Relaxed structures from a DFT study of Mo(N(CH3)2)4 adsorbed on Si-terminated tetragonal MoSi2(112) precovered with 3.6 N(CH3)2 per nm²

They can include metastable forms and reference structures, such as a clean host or a free molecule. Learned potentials proposed many of the starting structures, and made any amorphous part.

A slab (C12H36Mo32N6Si80), relaxed in rev-vdW-DF2 with the first 64 atoms held:
166
Lattice="12.8556 0 0 -0.0108 12.8556 0 0 0 25" pbc="T T F"
Si 0.033 0.033 6
Si 6.461 0.033 6
Si 3.244 3.247 6
Si 9.672 3.247 6
Si 0.028 6.461 6
Si 6.456 6.461 6
Si 3.239 9.675 6
Si 9.667 9.675 6
Si 4.03 0.817 6.673
Si 10.458 0.817 6.673
Si 0.814 4.031 6.673
Si 7.242 4.031 6.673
Si 4.025 7.245 6.673
Si 10.453 7.245 6.673
Si 0.808 10.459 6.673
Si 7.236 10.459 6.673
Mo 1.63 1.631 7.321
Mo 8.058 1.631 7.321
Mo 4.841 4.845 7.321
Mo 11.269 4.845 7.321
Mo 1.624 8.059 7.321
Mo 8.052 8.059 7.321
Mo 4.836 11.273 7.321
Mo 11.263 11.273 7.321
Si 5.657 2.445 7.968
Si 12.085 2.445 7.968
Si 2.44 5.659 7.968
Si 8.868 5.659 7.968
Si 5.652 8.873 7.968
Si 12.079 8.873 7.968
Si 2.435 12.087 7.968
Si 8.863 12.087 7.968
Si 0.015 0.015 8.641
Si 6.443 0.015 8.641
Si 3.226 3.229 8.641
Si 9.654 3.229 8.641
Si 0.01 6.443 8.641
Si 6.438 6.443 8.641
Si 3.221 9.657 8.641
Si 9.649 9.657 8.641
Mo 4.042 0.829 9.289
Mo 10.47 0.829 9.289
Mo 0.826 4.043 9.289
Mo 7.253 4.043 9.289
Mo 4.037 7.257 9.289
Mo 10.465 7.257 9.289
Mo 0.82 10.471 9.289
Mo 7.248 10.471 9.289
Si 1.642 1.643 9.937
Si 8.069 1.643 9.937
Si 4.853 4.857 9.937
Si 11.281 4.857 9.937
Si 1.636 8.071 9.937
Si 8.064 8.071 9.937
Si 4.847 11.285 9.937
Si 11.275 11.285 9.937
Si 5.639 2.427 10.609
Si 12.066 2.427 10.609
Si 2.422 5.641 10.609
Si 8.85 5.641 10.609
Si 5.633 8.855 10.609
Si 12.061 8.855 10.609
Si 2.417 12.069 10.609
Si 8.845 12.069 10.609
Mo 3.225 9.655 11.243
Mo 9.652 9.655 11.243
Mo 0.014 0.012 11.258
Mo 6.442 0.012 11.258
Mo 3.226 3.234 11.26
Mo 9.654 3.234 11.26
Mo 0.016 6.445 11.251
Mo 6.444 6.445 11.251
Si 4.011 7.238 11.839
Si 10.438 7.239 11.839
Si 4.019 0.816 11.879
Si 10.446 0.816 11.879
Si 0.808 4.026 11.864
Si 7.236 4.026 11.864
Si 0.805 10.454 11.859
Si 7.233 10.454 11.859
Si 1.63 8.069 12.742
Si 8.057 8.068 12.742
Si 4.84 11.271 12.745
Si 11.268 11.272 12.744
Si 1.645 1.621 12.755
Si 8.073 1.622 12.756
Si 4.86 4.837 12.753
Si 11.288 4.837 12.752
Mo 5.643 2.419 13.134
Mo 12.071 2.419 13.134
Mo 5.62 8.845 13.142
Mo 12.048 8.845 13.142
Mo 2.399 12.042 13.14
Mo 8.827 12.042 13.14
Mo 2.403 5.621 13.165
Mo 8.83 5.621 13.165
Si 0.074 0.032 13.842
Si 6.502 0.032 13.843
Si 3.293 3.211 13.845
Si 9.721 3.212 13.845
Si 0.068 6.453 13.844
Si 6.495 6.454 13.843
Si 3.264 9.672 13.826
Si 9.693 9.671 13.825
Si 4.062 7.125 14.283
Si 10.493 7.122 14.282
Si 4.142 0.563 14.499
Si 10.569 0.562 14.499
Si 0.865 3.844 14.482
Si 7.291 3.847 14.482
Si 0.839 10.304 14.478
Si 7.271 10.301 14.478
N 4.091 0.591 16.249
N 10.517 0.592 16.248
H 2.106 1.31 16.25
H 8.52 1.276 16.247
N 0.79 4.027 16.214
N 7.217 4.023 16.214
N 0.876 10.208 16.214
N 7.313 10.2 16.214
H 5.338 3.089 16.335
H 11.742 3.141 16.331
H 5.524 9.1 16.334
H 11.94 9.112 16.331
H 2.667 4.961 16.418
H 9.074 4.998 16.413
H 2.663 11.31 16.419
H 9.102 11.3 16.417
H 5.994 12.616 16.556
H 12.435 12.654 16.559
C 2.964 1.204 16.932
C 9.382 1.194 16.927
C 5.976 3.765 16.923
C 12.392 3.808 16.916
C 1.713 4.867 16.955
C 8.127 4.874 16.958
C 6.363 9.406 16.974
C 12.776 9.421 16.974
C 1.987 10.682 17.019
C 8.428 10.67 17.017
C 5.175 0.202 17.13
C 11.612 0.235 17.13
H 5.411 4.703 17.107
H 11.849 4.763 17.082
H 1.308 5.891 17.102
H 7.7 5.887 17.122
H 3.217 2.215 17.312
H 9.618 2.214 17.294
H 0.391 8.509 17.394
H 6.838 8.493 17.386
H 2.571 9.834 17.432
H 9.013 9.82 17.424
H 5.569 1.058 17.711
H 11.995 1.106 17.697
H 2.645 0.59 17.794
H 9.077 0.585 17.798
H 5.962 9.99 17.825
H 12.37 10.011 17.818
H 6.181 3.3 17.906
H 12.577 3.352 17.906
H 8.341 4.432 17.948
H 1.619 11.281 17.874
H 8.065 11.265 17.876
H 4.818 12.294 17.855
H 11.27 12.332 17.867
H 1.908 4.432 17.953

A slab (C12H36Mo32N6Si80), relaxed in rev-vdW-DF2 with the first 64 atoms held:
166
Lattice="12.8556 0 0 -0.0108 12.8556 0 0 0 25" pbc="T T F"
Si 0.033 0.033 6
Si 6.461 0.033 6
Si 3.244 3.247 6
Si 9.672 3.247 6
Si 0.028 6.461 6
Si 6.456 6.461 6
Si 3.239 9.675 6
Si 9.667 9.675 6
Si 4.03 0.817 6.673
Si 10.458 0.817 6.673
Si 0.814 4.031 6.673
Si 7.242 4.031 6.673
Si 4.025 7.245 6.673
Si 10.453 7.245 6.673
Si 0.808 10.459 6.673
Si 7.236 10.459 6.673
Mo 1.63 1.631 7.321
Mo 8.058 1.631 7.321
Mo 4.841 4.845 7.321
Mo 11.269 4.845 7.321
Mo 1.624 8.059 7.321
Mo 8.052 8.059 7.321
Mo 4.836 11.273 7.321
Mo 11.263 11.273 7.321
Si 5.657 2.445 7.968
Si 12.085 2.445 7.968
Si 2.44 5.659 7.968
Si 8.868 5.659 7.968
Si 5.652 8.873 7.968
Si 12.079 8.873 7.968
Si 2.435 12.087 7.968
Si 8.863 12.087 7.968
Si 0.015 0.015 8.641
Si 6.443 0.015 8.641
Si 3.226 3.229 8.641
Si 9.654 3.229 8.641
Si 0.01 6.443 8.641
Si 6.438 6.443 8.641
Si 3.221 9.657 8.641
Si 9.649 9.657 8.641
Mo 4.042 0.829 9.289
Mo 10.47 0.829 9.289
Mo 0.826 4.043 9.289
Mo 7.253 4.043 9.289
Mo 4.037 7.257 9.289
Mo 10.465 7.257 9.289
Mo 0.82 10.471 9.289
Mo 7.248 10.471 9.289
Si 1.642 1.643 9.937
Si 8.069 1.643 9.937
Si 4.853 4.857 9.937
Si 11.281 4.857 9.937
Si 1.636 8.071 9.937
Si 8.064 8.071 9.937
Si 4.847 11.285 9.937
Si 11.275 11.285 9.937
Si 5.639 2.427 10.609
Si 12.066 2.427 10.609
Si 2.422 5.641 10.609
Si 8.85 5.641 10.609
Si 5.633 8.855 10.609
Si 12.061 8.855 10.609
Si 2.417 12.069 10.609
Si 8.845 12.069 10.609
Mo 3.225 9.655 11.243
Mo 9.652 9.655 11.243
Mo 0.014 0.012 11.258
Mo 6.442 0.012 11.258
Mo 3.226 3.234 11.26
Mo 9.654 3.234 11.26
Mo 0.016 6.445 11.251
Mo 6.444 6.445 11.251
Si 4.011 7.238 11.839
Si 10.438 7.238 11.839
Si 4.019 0.817 11.879
Si 10.447 0.817 11.879
Si 0.808 4.027 11.865
Si 7.236 4.027 11.865
Si 0.805 10.454 11.859
Si 7.233 10.454 11.859
Si 1.63 8.069 12.742
Si 8.057 8.069 12.742
Si 4.84 11.271 12.744
Si 11.268 11.271 12.744
Si 1.645 1.621 12.755
Si 8.073 1.621 12.755
Si 4.86 4.837 12.752
Si 11.287 4.837 12.752
Mo 5.643 2.419 13.135
Mo 12.07 2.419 13.135
Mo 5.62 8.845 13.142
Mo 12.048 8.845 13.142
Mo 2.399 12.043 13.14
Mo 8.827 12.042 13.14
Mo 2.403 5.622 13.164
Mo 8.83 5.622 13.164
Si 0.074 0.032 13.842
Si 6.503 0.032 13.842
Si 3.293 3.211 13.845
Si 9.72 3.212 13.845
Si 0.068 6.454 13.843
Si 6.496 6.454 13.844
Si 3.264 9.672 13.825
Si 9.692 9.671 13.825
Si 4.064 7.123 14.283
Si 10.491 7.124 14.283
Si 4.143 0.559 14.499
Si 10.571 0.559 14.499
Si 0.866 3.845 14.483
Si 7.294 3.844 14.483
Si 0.841 10.303 14.478
Si 7.269 10.303 14.478
N 4.092 0.589 16.249
N 10.52 0.589 16.249
H 2.093 1.265 16.248
H 8.52 1.264 16.248
N 0.789 4.03 16.215
N 7.216 4.03 16.214
N 0.879 10.205 16.215
N 7.306 10.205 16.215
H 5.308 3.154 16.329
H 11.737 3.151 16.33
H 5.508 9.12 16.33
H 11.937 9.118 16.33
H 2.667 4.961 16.419
H 9.096 4.958 16.42
H 2.673 11.295 16.422
H 9.102 11.293 16.422
H 6.014 12.661 16.56
H 12.443 12.664 16.559
C 2.957 1.19 16.927
C 9.384 1.189 16.927
C 5.959 3.82 16.913
C 12.388 3.819 16.914
C 1.712 4.87 16.955
C 8.14 4.869 16.955
C 6.346 9.423 16.974
C 12.775 9.422 16.973
C 1.994 10.67 17.02
C 8.422 10.669 17.02
C 5.191 0.243 17.13
C 11.619 0.243 17.13
H 5.42 4.778 17.073
H 11.847 4.776 17.074
H 1.31 5.896 17.097
H 7.739 5.895 17.097
H 3.189 2.213 17.288
H 9.617 2.212 17.29
H 0.386 8.507 17.393
H 6.812 8.508 17.392
H 2.572 9.816 17.43
H 8.999 9.814 17.43
H 5.571 1.119 17.689
H 11.998 1.12 17.691
H 2.656 0.585 17.802
H 9.083 0.583 17.802
H 5.945 10.014 17.819
H 12.372 10.013 17.818
H 6.138 3.368 17.906
H 12.568 3.366 17.907
H 1.631 11.268 17.877
H 8.06 11.267 17.878
H 4.854 12.344 17.874
H 11.283 12.343 17.872
H 1.904 4.439 17.955
H 8.331 4.438 17.955

A slab (C12H36Mo32N6Si80), relaxed in rev-vdW-DF2 with the first 64 atoms held:
166
Lattice="12.8556 0 0 -0.0108 12.8556 0 0 0 25" pbc="T T F"
Si 0.033 0.033 6
Si 6.461 0.033 6
Si 3.244 3.247 6
Si 9.672 3.247 6
Si 0.028 6.461 6
Si 6.456 6.461 6
Si 3.239 9.675 6
Si 9.667 9.675 6
Si 4.03 0.817 6.673
Si 10.458 0.817 6.673
Si 0.814 4.031 6.673
Si 7.242 4.031 6.673
Si 4.025 7.245 6.673
Si 10.453 7.245 6.673
Si 0.808 10.459 6.673
Si 7.236 10.459 6.673
Mo 1.63 1.631 7.321
Mo 8.058 1.631 7.321
Mo 4.841 4.845 7.321
Mo 11.269 4.845 7.321
Mo 1.624 8.059 7.321
Mo 8.052 8.059 7.321
Mo 4.836 11.273 7.321
Mo 11.263 11.273 7.321
Si 5.657 2.445 7.968
Si 12.085 2.445 7.968
Si 2.44 5.659 7.968
Si 8.868 5.659 7.968
Si 5.652 8.873 7.968
Si 12.079 8.873 7.968
Si 2.435 12.087 7.968
Si 8.863 12.087 7.968
Si 0.015 0.015 8.641
Si 6.443 0.015 8.641
Si 3.226 3.229 8.641
Si 9.654 3.229 8.641
Si 0.01 6.443 8.641
Si 6.438 6.443 8.641
Si 3.221 9.657 8.641
Si 9.649 9.657 8.641
Mo 4.042 0.829 9.289
Mo 10.47 0.829 9.289
Mo 0.826 4.043 9.289
Mo 7.253 4.043 9.289
Mo 4.037 7.257 9.289
Mo 10.465 7.257 9.289
Mo 0.82 10.471 9.289
Mo 7.248 10.471 9.289
Si 1.642 1.643 9.937
Si 8.069 1.643 9.937
Si 4.853 4.857 9.937
Si 11.281 4.857 9.937
Si 1.636 8.071 9.937
Si 8.064 8.071 9.937
Si 4.847 11.285 9.937
Si 11.275 11.285 9.937
Si 5.639 2.427 10.609
Si 12.066 2.427 10.609
Si 2.422 5.641 10.609
Si 8.85 5.641 10.609
Si 5.633 8.855 10.609
Si 12.061 8.855 10.609
Si 2.417 12.069 10.609
Si 8.845 12.069 10.609
Mo 3.225 9.655 11.243
Mo 9.653 9.655 11.243
Mo 0.014 0.012 11.258
Mo 6.442 0.012 11.258
Mo 3.226 3.234 11.261
Mo 9.654 3.234 11.26
Mo 0.016 6.445 11.251
Mo 6.444 6.445 11.251
Si 4.011 7.238 11.84
Si 10.438 7.238 11.839
Si 4.019 0.816 11.879
Si 10.447 0.817 11.879
Si 0.808 4.027 11.865
Si 7.236 4.026 11.865
Si 0.805 10.454 11.859
Si 7.233 10.454 11.859
Si 1.63 8.069 12.742
Si 8.057 8.068 12.742
Si 4.841 11.271 12.745
Si 11.269 11.271 12.743
Si 1.645 1.621 12.754
Si 8.073 1.621 12.755
Si 4.86 4.837 12.752
Si 11.288 4.837 12.752
Mo 5.643 2.419 13.135
Mo 12.07 2.418 13.135
Mo 5.62 8.845 13.142
Mo 12.048 8.845 13.142
Mo 2.399 12.042 13.141
Mo 8.828 12.042 13.14
Mo 2.403 5.622 13.164
Mo 8.83 5.621 13.165
Si 0.074 0.031 13.842
Si 6.503 0.031 13.842
Si 3.293 3.211 13.846
Si 9.722 3.212 13.845
Si 0.069 6.453 13.844
Si 6.495 6.454 13.844
Si 3.264 9.671 13.826
Si 9.693 9.671 13.824
Si 4.063 7.124 14.283
Si 10.492 7.123 14.282
Si 4.143 0.561 14.5
Si 10.572 0.558 14.499
Si 0.868 3.842 14.483
Si 7.294 3.844 14.483
Si 0.84 10.304 14.478
Si 7.273 10.3 14.478
N 4.093 0.589 16.25
N 10.521 0.589 16.249
H 8.512 1.235 16.247
N 0.79 4.029 16.215
N 7.223 4.025 16.214
N 0.877 10.208 16.214
N 7.313 10.198 16.215
H 2.107 1.305 16.252
H 5.332 3.112 16.337
H 11.721 3.187 16.326
H 5.509 9.123 16.332
H 11.947 9.103 16.33
H 2.684 4.927 16.424
H 9.088 4.982 16.41
H 2.663 11.312 16.419
H 9.116 11.275 16.422
H 5.994 12.609 16.557
H 12.458 12.7 16.56
C 2.968 1.205 16.932
C 9.377 1.175 16.926
C 5.979 3.78 16.925
C 12.382 3.846 16.909
C 1.724 4.859 16.954
C 8.141 4.869 16.956
C 6.352 9.415 16.972
C 12.778 9.422 16.975
C 8.435 10.65 17.018
C 1.987 10.687 17.02
C 5.181 0.208 17.129
C 11.627 0.266 17.13
H 5.425 4.725 17.109
H 11.858 4.814 17.06
H 1.339 5.893 17.087
H 7.724 5.886 17.118
H 3.22 2.219 17.305
H 9.595 2.202 17.283
H 0.396 8.516 17.405
H 6.815 8.494 17.381
H 2.569 9.84 17.438
H 9.009 9.789 17.419
H 5.584 1.07 17.696
H 11.99 1.15 17.688
H 2.652 0.597 17.799
H 9.086 0.568 17.803
H 5.96 10.002 17.825
H 12.365 10.016 17.813
H 6.179 3.313 17.907
H 12.549 3.397 17.906
H 8.352 4.427 17.947
H 8.08 11.244 17.881
H 1.616 11.288 17.872
H 4.824 12.313 17.867
H 11.305 12.361 17.875
H 1.901 4.431 17.959

A slab (C12H36Mo32N6Si80), relaxed in rev-vdW-DF2 with the first 64 atoms held:
166
Lattice="12.8556 0 0 -0.0108 12.8556 0 0 0 25" pbc="T T F"
Si 0.033 0.033 6
Si 6.461 0.033 6
Si 3.244 3.247 6
Si 9.672 3.247 6
Si 0.028 6.461 6
Si 6.456 6.461 6
Si 3.239 9.675 6
Si 9.667 9.675 6
Si 4.03 0.817 6.673
Si 10.458 0.817 6.673
Si 0.814 4.031 6.673
Si 7.242 4.031 6.673
Si 4.025 7.245 6.673
Si 10.453 7.245 6.673
Si 0.808 10.459 6.673
Si 7.236 10.459 6.673
Mo 1.63 1.631 7.321
Mo 8.058 1.631 7.321
Mo 4.841 4.845 7.321
Mo 11.269 4.845 7.321
Mo 1.624 8.059 7.321
Mo 8.052 8.059 7.321
Mo 4.836 11.273 7.321
Mo 11.263 11.273 7.321
Si 5.657 2.445 7.968
Si 12.085 2.445 7.968
Si 2.44 5.659 7.968
Si 8.868 5.659 7.968
Si 5.652 8.873 7.968
Si 12.079 8.873 7.968
Si 2.435 12.087 7.968
Si 8.863 12.087 7.968
Si 0.015 0.015 8.641
Si 6.443 0.015 8.641
Si 3.226 3.229 8.641
Si 9.654 3.229 8.641
Si 0.01 6.443 8.641
Si 6.438 6.443 8.641
Si 3.221 9.657 8.641
Si 9.649 9.657 8.641
Mo 4.042 0.829 9.289
Mo 10.47 0.829 9.289
Mo 0.826 4.043 9.289
Mo 7.253 4.043 9.289
Mo 4.037 7.257 9.289
Mo 10.465 7.257 9.289
Mo 0.82 10.471 9.289
Mo 7.248 10.471 9.289
Si 1.642 1.643 9.937
Si 8.069 1.643 9.937
Si 4.853 4.857 9.937
Si 11.281 4.857 9.937
Si 1.636 8.071 9.937
Si 8.064 8.071 9.937
Si 4.847 11.285 9.937
Si 11.275 11.285 9.937
Si 5.639 2.427 10.609
Si 12.066 2.427 10.609
Si 2.422 5.641 10.609
Si 8.85 5.641 10.609
Si 5.633 8.855 10.609
Si 12.061 8.855 10.609
Si 2.417 12.069 10.609
Si 8.845 12.069 10.609
Mo 0.019 0.013 11.243
Mo 6.447 0.013 11.243
Mo 3.225 3.226 11.259
Mo 9.653 3.226 11.258
Mo 0.009 6.448 11.261
Mo 6.437 6.448 11.259
Mo 3.228 9.659 11.251
Mo 9.655 9.658 11.251
Si 0.794 10.452 11.84
Si 7.221 10.452 11.839
Si 4.027 0.813 11.859
Si 10.455 0.812 11.859
Si 0.803 4.03 11.879
Si 7.23 4.031 11.879
Si 4.019 7.24 11.864
Si 10.447 7.241 11.866
Si 1.635 1.63 12.745
Si 8.063 1.63 12.743
Si 4.841 11.282 12.742
Si 11.269 11.283 12.742
Si 4.857 4.836 12.757
Si 11.284 4.834 12.752
Si 1.643 8.051 12.753
Si 8.072 8.05 12.752
Mo 5.622 2.401 13.14
Mo 12.049 2.401 13.14
Mo 2.426 5.633 13.135
Mo 8.854 5.632 13.134
Mo 2.404 12.059 13.142
Mo 8.831 12.058 13.141
Mo 5.613 8.835 13.165
Mo 12.042 8.836 13.163
Si 0.058 0.03 13.826
Si 6.487 0.029 13.824
Si 3.286 3.245 13.843
Si 9.714 3.246 13.841
Si 0.075 6.423 13.846
Si 6.505 6.426 13.845
Si 3.278 9.668 13.843
Si 9.709 9.667 13.845
Si 0.844 10.339 14.284
Si 7.279 10.334 14.281
Si 4.067 0.657 14.479
Si 10.488 0.663 14.477
Si 0.926 3.775 14.499
Si 7.356 3.769 14.499
Si 10.512 7.05 14.482
Si 4.072 7.064 14.483
N 4.109 0.556 16.215
N 10.52 0.57 16.214
N 0.874 3.801 16.25
N 7.308 3.802 16.249
H 11.753 4.541 16.25
N 4 7.239 16.215
N 10.432 7.244 16.214
H 5.295 4.436 16.252
H 2.142 6.264 16.342
H 8.482 6.461 16.317
H 2.309 12.312 16.334
H 8.708 12.346 16.327
H 5.901 1.653 16.42
H 12.315 1.658 16.422
H 12.35 8.087 16.436
H 5.838 8.248 16.406
H 2.777 2.946 16.555
H 9.256 3.06 16.559
C 6.167 4.396 16.924
C 12.606 4.416 16.934
C 2.774 6.942 16.934
C 9.154 7.111 16.896
C 5.224 1.027 17.019
C 11.634 1.035 17.021
C 4.901 8.099 16.96
H 8.657 8.097 17.02
C 11.38 8.059 16.952
C 3.148 12.619 16.975
C 9.542 12.653 16.974
C 1.95 3.389 17.13
C 8.425 3.508 17.125
H 2.192 7.866 17.142
H 4.455 9.1 17.142
H 11.026 9.107 17.059
H 0.013 5.418 17.332
H 6.381 5.433 17.257
H 5.805 0.176 17.43
H 12.211 0.182 17.434
H 3.623 11.705 17.386
H 10.002 11.74 17.404
H 8.802 4.41 17.646
H 2.35 4.233 17.725
H 2.758 0.346 17.826
H 9.147 0.397 17.81
H 1.592 2.62 17.844
H 5.888 3.806 17.817
H 12.274 3.794 17.786
H 4.859 1.626 17.875
H 11.27 1.635 17.876
H 8.12 2.778 17.902
H 3 6.465 17.906
H 9.295 6.678 17.903
H 5.136 7.648 17.942
H 11.53 7.645 17.966

A slab (C20H60Mo33N10Si80, net moment 0.3 μB), relaxed in rev-vdW-DF2 with the first 64 atoms held:
203
Lattice="12.8556 0 0 -0.0108 12.8556 0 0 0 32.5" pbc="T T F"
Si 0.033 0.033 6
Si 6.461 0.033 6
Si 3.244 3.247 6
Si 9.672 3.247 6
Si 0.028 6.461 6
Si 6.456 6.461 6
Si 3.239 9.675 6
Si 9.667 9.675 6
Si 4.03 0.817 6.673
Si 10.458 0.817 6.673
Si 0.814 4.031 6.673
Si 7.242 4.031 6.673
Si 4.025 7.245 6.673
Si 10.453 7.245 6.673
Si 0.808 10.459 6.673
Si 7.236 10.459 6.673
Mo 1.63 1.631 7.321
Mo 8.058 1.631 7.321
Mo 4.841 4.845 7.321
Mo 11.269 4.845 7.321
Mo 1.624 8.059 7.321
Mo 8.052 8.059 7.321
Mo 4.836 11.273 7.321
Mo 11.263 11.273 7.321
Si 5.657 2.445 7.968
Si 12.085 2.445 7.968
Si 2.44 5.659 7.968
Si 8.868 5.659 7.968
Si 5.652 8.873 7.968
Si 12.079 8.873 7.968
Si 2.435 12.087 7.968
Si 8.863 12.087 7.968
Si 0.015 0.015 8.641
Si 6.443 0.015 8.641
Si 3.226 3.229 8.641
Si 9.654 3.229 8.641
Si 0.01 6.443 8.641
Si 6.438 6.443 8.641
Si 3.221 9.657 8.641
Si 9.649 9.657 8.641
Mo 4.042 0.829 9.289
Mo 10.47 0.829 9.289
Mo 0.826 4.043 9.289
Mo 7.253 4.043 9.289
Mo 4.037 7.257 9.289
Mo 10.465 7.257 9.289
Mo 0.82 10.471 9.289
Mo 7.248 10.471 9.289
Si 1.642 1.643 9.937
Si 8.069 1.643 9.937
Si 4.853 4.857 9.937
Si 11.281 4.857 9.937
Si 1.636 8.071 9.937
Si 8.064 8.071 9.937
Si 4.847 11.285 9.937
Si 11.275 11.285 9.937
Si 5.639 2.427 10.609
Si 12.066 2.427 10.609
Si 2.422 5.641 10.609
Si 8.85 5.641 10.609
Si 5.633 8.855 10.609
Si 12.061 8.855 10.609
Si 2.417 12.069 10.609
Si 8.845 12.069 10.609
Mo 9.654 9.655 11.238
Mo 0.015 0.013 11.255
Mo 6.441 0.012 11.259
Mo 3.226 3.232 11.266
Mo 9.652 3.237 11.252
Mo 0.017 6.444 11.25
Mo 6.445 6.446 11.252
Mo 3.223 9.655 11.254
Si 4.011 7.24 11.839
Si 10.439 7.238 11.838
Si 4.025 0.813 11.878
Si 10.443 0.813 11.872
Si 0.805 4.031 11.864
Si 7.237 4.025 11.862
Si 0.804 10.457 11.857
Si 7.23 10.456 11.859
Si 1.638 1.614 12.739
Si 4.861 4.837 12.746
Si 11.292 4.839 12.749
Si 1.629 8.064 12.742
Si 8.057 8.068 12.736
Si 8.076 1.628 12.767
Si 4.835 11.27 12.755
Si 11.277 11.277 12.756
Mo 5.644 2.423 13.14
Mo 12.061 2.412 13.129
Mo 5.621 8.845 13.148
Mo 12.048 8.838 13.142
Mo 8.831 12.044 13.139
Mo 2.398 12.051 13.145
Mo 2.408 5.622 13.161
Mo 8.831 5.62 13.17
Si 0.062 0.039 13.847
Si 6.497 0.024 13.838
Si 3.288 3.203 13.849
Si 9.722 3.225 13.833
Si 0.075 6.442 13.847
Si 6.495 6.451 13.844
Si 3.253 9.674 13.847
Si 9.7 9.666 13.808
Si 4.077 7.108 14.278
Si 10.506 7.115 14.284
Si 4.133 0.611 14.507
Si 10.514 0.608 14.496
Si 0.897 3.786 14.461
Si 7.28 3.868 14.488
Si 0.805 10.336 14.456
Si 7.322 10.26 14.476
H 8.314 0.514 16.215
N 10.416 0.682 16.244
H 11.543 3.686 16.188
N 0.771 3.992 16.205
N 7.268 4 16.226
N 7.396 10.109 16.219
N 0.721 10.412 16.196
N 4.134 0.63 16.27
H 5.514 9.185 16.332
H 11.831 9.249 16.342
H 2.33 1.725 16.394
H 5.6 2.738 16.392
H 8.941 5.268 16.351
H 9.307 10.978 16.432
H 2.433 11.625 16.362
H 2.796 4.492 16.523
H 5.817 12.24 16.479
H 12.459 1.097 16.575
H 12.034 5.341 16.636
C 12.3 4.265 16.736
C 9.12 0.861 16.88
C 1.801 4.702 16.942
H 1.647 5.8 16.902
H 3.133 7.412 16.926
C 12.388 9.999 16.922
C 3.161 1.386 17.032
C 6.192 3.43 17.01
C 8.123 4.891 16.982
C 6.408 9.341 16.952
C 8.598 10.353 16.995
C 1.568 11.305 16.961
C 11.52 0.98 17.136
H 8.932 1.929 17.114
H 11.708 10.855 17.114
C 5.088 12.788 17.095
H 6.8 8.344 17.246
H 9.105 9.399 17.257
H 1.017 12.211 17.277
H 5.513 4.218 17.402
H 7.56 5.769 17.364
H 3.615 2.282 17.503
H 1.79 8.448 17.466
H 3.477 9.035 17.575
H 11.339 1.914 17.698
C 2.823 8.15 17.694
H 9.065 0.288 17.825
H 5.659 0.629 17.752
H 2.732 0.771 17.847
H 12.25 3.999 17.808
H 4.582 12.048 17.752
H 11.655 0.169 17.881
H 6.591 2.874 17.883
H 8.561 4.366 17.855
H 12.67 9.563 17.898
H 6.109 9.873 17.877
H 1.938 10.804 17.876
H 8.353 10.872 17.942
H 1.793 4.39 18.005
H 11.551 7.506 18.23
H 0.155 6.514 18.47
H 4.478 6.205 18.55
C 12.193 7.027 18.994
N 2.933 7.57 19.029
H 5.055 7.79 19.128
C 4.268 7.024 19.266
H 11.579 6.269 19.518
N 12.732 8.018 19.918
H 11.063 9.318 19.913
H 0.904 10.838 20.095
H 2.552 11.512 20.243
H 4.348 6.621 20.286
H 2.299 5.068 20.427
Mo 1.729 7.97 20.492
C 11.678 8.735 20.626
C 1.75 10.97 20.782
H 10.999 8.041 21.158
N 2.209 9.679 21.286
H 12.11 9.431 21.358
C 2.045 5.177 21.492
H 1.42 11.616 21.619
H 1.107 4.62 21.683
H 4.202 10.34 21.664
N 1.92 6.588 21.844
H 2.844 4.694 22.088
C 3.36 9.83 22.171
H 3.707 8.846 22.517
H 3.093 10.435 23.059
C 1.536 6.766 23.239
H 0.582 6.255 23.472
H 1.423 7.834 23.47
H 2.308 6.347 23.913
